Relaxed structures: Fm-3m SrCl2(110) on P63/mmc LaSeF(10-10)

3 cells of SrCl2(110) on 3 of LaSeF(10-10), with [1-1-2] along [0001]; the film is strained by +4.6% and −3.9% in the plane and −0.4% along its normal. The learned potential PET-MAD placed the film on the substrate, for up to three pairs of terminations. DFT then relaxed up to 6 Å on each side of the interface, with the rest of the substrate held and the rest of the film rigid, and the same atoms of each slab alone.

The interface (48 Cl, 30 F, 30 La, 30 Se and 24 Sr atoms), relaxed in r2SCAN+rVV10:
162
Lattice="0 8.193 0 -12.6161 0 0 0 0 51.2" pbc="T T F"
F -8.41 2.047 6.844
F -4.205 2.047 6.844
F 0 2.047 6.844
La -10.514 2.048 8.056
La -6.308 2.048 8.056
La -2.103 2.048 8.056
Se -8.41 4.127 9.211
Se -4.205 4.127 9.211
Se 0 4.127 9.211
Se -8.41 8.161 9.212
Se -4.205 8.161 9.212
Se 0 8.161 9.212
F -10.512 2.046 10.414
F -6.306 2.046 10.414
F -2.101 2.046 10.414
La -10.514 6.142 10.406
La -6.309 6.142 10.406
La -2.103 6.142 10.406
La -12.615 2.049 11.623
La -8.409 2.049 11.623
La -4.204 2.049 11.623
F -8.41 6.142 11.648
F -4.204 6.142 11.648
F 0.001 6.142 11.648
Se -10.517 4.101 12.846
Se -6.311 4.101 12.846
Se -2.106 4.101 12.846
Se -10.517 8.185 12.845
Se -6.312 8.185 12.845
Se -2.106 8.185 12.845
F -8.411 2.048 14.06
F -4.205 2.048 14.06
F 0 2.048 14.06
La -8.411 6.145 14.06
La -4.205 6.145 14.06
La 0 6.145 14.06
La -10.513 2.048 15.274
La -6.308 2.048 15.274
La -2.103 2.048 15.274
F -10.513 6.145 15.274
F -6.308 6.145 15.274
F -2.103 6.145 15.274
Se -8.411 0 16.488
Se -4.205 0 16.488
Se 0 0 16.488
Se -8.411 4.096 16.488
Se -4.205 4.096 16.488
Se 0 4.096 16.488
F -10.513 2.048 17.702
F -6.308 2.048 17.702
F -2.103 2.048 17.702
La -10.513 6.145 17.702
La -6.308 6.145 17.702
La -2.103 6.145 17.702
La -8.411 2.048 18.916
La -4.205 2.048 18.916
La 0 2.048 18.916
F -8.411 6.145 18.916
F -4.205 6.145 18.916
F 0 6.145 18.916
Se -6.306 0 20.113
Se -6.299 4.098 20.124
Se -2.091 8.176 20.132
Se -10.53 4.101 20.164
Se -2.093 4.091 20.154
Se -10.523 8.192 20.161
F -8.439 2.026 21.319
F -4.191 2.008 21.295
F -12.592 1.98 21.353
La -0.007 6.144 21.385
La -8.416 6.171 21.353
La -4.186 6.161 21.364
La -6.319 2.028 22.46
La -2.083 1.974 22.51
La -10.509 2.082 22.632
F -10.542 6.183 22.649
F -6.263 6.191 22.576
F -2.114 6.176 22.65
Se -8.332 4.151 23.59
Se -4.206 3.96 23.701
Se -0.086 4.042 23.702
Se -4.215 0.048 23.778
Se -8.383 0.092 23.798
Se -12.596 0.075 23.991
La -10.557 5.931 25.017
La -6.288 6.068 24.97
La -2.112 6.06 25.085
Cl -10.252 2.895 26.004
F -4.273 5.626 26.157
F -0.001 5.894 26.239
F -8.394 6.4 26.187
Sr -4.363 2.615 26.45
Sr -8.383 0.718 26.794
Cl -2.458 0.277 26.905
Cl -7.04 3.519 26.866
Sr -0.005 1.766 26.972
Cl -5.673 8.185 26.995
Cl -1.917 3.837 27.109
Cl -10.86 7.764 27.473
Cl -11.217 3.25 29.359
Cl -4.819 3.104 29.451
Cl -7.408 0.701 29.576
Sr -12.236 6.06 29.605
Sr -3.708 0.413 29.679
Cl -0.735 0.643 29.697
Sr -8.002 3.478 29.716
Cl -9.195 6.002 29.741
Cl -2.693 5.972 29.654
Sr -12.247 2.006 32.053
Cl -9.126 2.03 32.054
Cl -2.754 1.985 32.053
Cl -6.959 4.716 32.053
Sr -3.836 4.737 32.053
Cl -0.715 4.761 32.054
Cl -11.165 7.447 32.053
Sr -8.041 7.468 32.053
Cl -4.92 7.492 32.054
Cl -6.959 0.619 34.505
Sr -3.836 0.641 34.504
Cl -0.715 0.664 34.505
Cl -11.165 3.35 34.505
Sr -8.041 3.372 34.504
Cl -4.92 3.395 34.505
Sr -12.247 6.103 34.504
Cl -9.126 6.126 34.505
Cl -2.754 6.081 34.505
Sr -12.247 2.006 36.955
Cl -9.126 2.03 36.956
Cl -2.754 1.985 36.956
Cl -6.959 4.716 36.956
Sr -3.836 4.737 36.955
Cl -0.715 4.761 36.956
Cl -11.165 7.447 36.956
Sr -8.041 7.468 36.955
Cl -4.92 7.492 36.956
Cl -6.959 0.619 39.407
Sr -3.836 0.641 39.407
Cl -0.715 0.664 39.407
Cl -11.165 3.35 39.407
Sr -8.041 3.372 39.407
Cl -4.92 3.395 39.407
Sr -12.247 6.103 39.407
Cl -9.126 6.126 39.407
Cl -2.754 6.081 39.407
Cl -9.147 2.012 41.818
Cl -2.732 2.008 41.814
Cl -6.938 4.739 41.814
Cl -0.736 4.743 41.818
Cl -11.143 7.47 41.814
Cl -4.942 7.474 41.818
Sr -12.245 2.01 41.962
Sr -3.834 4.741 41.962
Sr -8.04 7.472 41.962
Sr -3.839 0.648 44.068
Sr -8.044 3.379 44.068
Sr -12.25 6.11 44.068
Cl -0.761 0.642 44.364
Cl -6.912 0.655 44.366
Cl -11.118 3.386 44.366
Cl -4.966 3.373 44.364
Cl -9.172 6.104 44.364
Cl -2.707 6.117 44.366

The strained slab of Fm-3m SrCl2(110) alone (48 Cl and 24 Sr atoms), relaxed in r2SCAN+rVV10:
72
Lattice="0 8.193 0 -12.6161 0 0 0 0 30.72" pbc="T T F"
Cl -9.113 2.024 6.725
Cl -2.645 2.038 6.723
Cl -6.854 4.768 6.728
Cl -0.706 4.758 6.727
Cl -11.053 7.495 6.722
Cl -4.907 7.485 6.729
Sr -12.189 2.029 7.02
Sr -3.776 4.762 7.024
Sr -7.988 7.49 7.022
Sr -3.776 0.66 9.127
Sr -7.982 3.392 9.127
Sr -12.187 6.121 9.131
Cl -6.88 0.659 9.277
Cl -0.674 0.662 9.273
Cl -11.085 3.388 9.277
Cl -4.882 3.393 9.274
Cl -9.089 6.125 9.275
Cl -2.673 6.122 9.28
Sr -12.188 2.021 11.685
Cl -9.067 2.045 11.685
Cl -2.695 2 11.685
Cl -6.9 4.731 11.685
Sr -3.777 4.752 11.685
Cl -0.656 4.776 11.685
Cl -11.106 7.462 11.685
Sr -7.983 7.483 11.685
Cl -4.862 7.506 11.685
Cl -6.9 0.634 14.136
Sr -3.777 0.655 14.136
Cl -0.656 0.679 14.137
Cl -11.106 3.365 14.136
Sr -7.983 3.387 14.136
Cl -4.862 3.41 14.137
Sr -12.188 6.118 14.136
Cl -9.067 6.141 14.137
Cl -2.695 6.096 14.136
Sr -12.188 2.021 16.587
Cl -9.067 2.045 16.588
Cl -2.695 2 16.587
Cl -6.9 4.731 16.587
Sr -3.777 4.752 16.587
Cl -0.656 4.776 16.588
Cl -11.106 7.462 16.587
Sr -7.983 7.483 16.587
Cl -4.862 7.506 16.588
Cl -6.9 0.634 19.039
Sr -3.777 0.655 19.038
Cl -0.656 0.679 19.039
Cl -11.106 3.365 19.039
Sr -7.983 3.387 19.038
Cl -4.862 3.41 19.039
Sr -12.188 6.118 19.038
Cl -9.067 6.141 19.039
Cl -2.695 6.096 19.039
Cl -9.088 2.026 21.45
Cl -2.673 2.023 21.446
Cl -6.879 4.754 21.446
Cl -0.677 4.758 21.45
Cl -11.084 7.485 21.446
Cl -4.883 7.489 21.45
Sr -12.187 2.025 21.593
Sr -3.776 4.755 21.593
Sr -7.981 7.487 21.593
Sr -3.78 0.663 23.7
Sr -7.986 3.394 23.7
Sr -12.191 6.125 23.7
Cl -6.854 0.67 23.998
Cl -0.702 0.657 23.995
Cl -11.059 3.401 23.998
Cl -4.907 3.388 23.995
Cl -9.113 6.119 23.995
Cl -2.648 6.132 23.998
